Relaxed structures from a DFT study of gaseous ZrF3(NMe2); name: (dimethylamido)trifluorozirconium

They can include metastable forms and fragments. An ion may have rearranged or come apart. Learned potentials proposed many of the starting structures.

The anion of ZrF3(NMe2) (2 C, 3 F, 6 H, 1 N and 1 Zr atoms, charge -1, doublet), relaxed in ωB97X-D3(BJ):
13
pbc="F F F"
Zr 1.804 0.388 -0.592
F 3.474 1.166 0.178
F 1.256 2.068 -1.521
F 2.399 -1.505 -0.379
C -1.28 0.858 -0.12
N -0.194 -0.094 -0.094
C -0.586 -1.306 0.586
H -1.618 1.146 0.903
H -2.175 0.449 -0.641
H -0.977 1.776 -0.647
H 0.244 -2.029 0.597
H -1.454 -1.795 0.088
H -0.894 -1.122 1.642
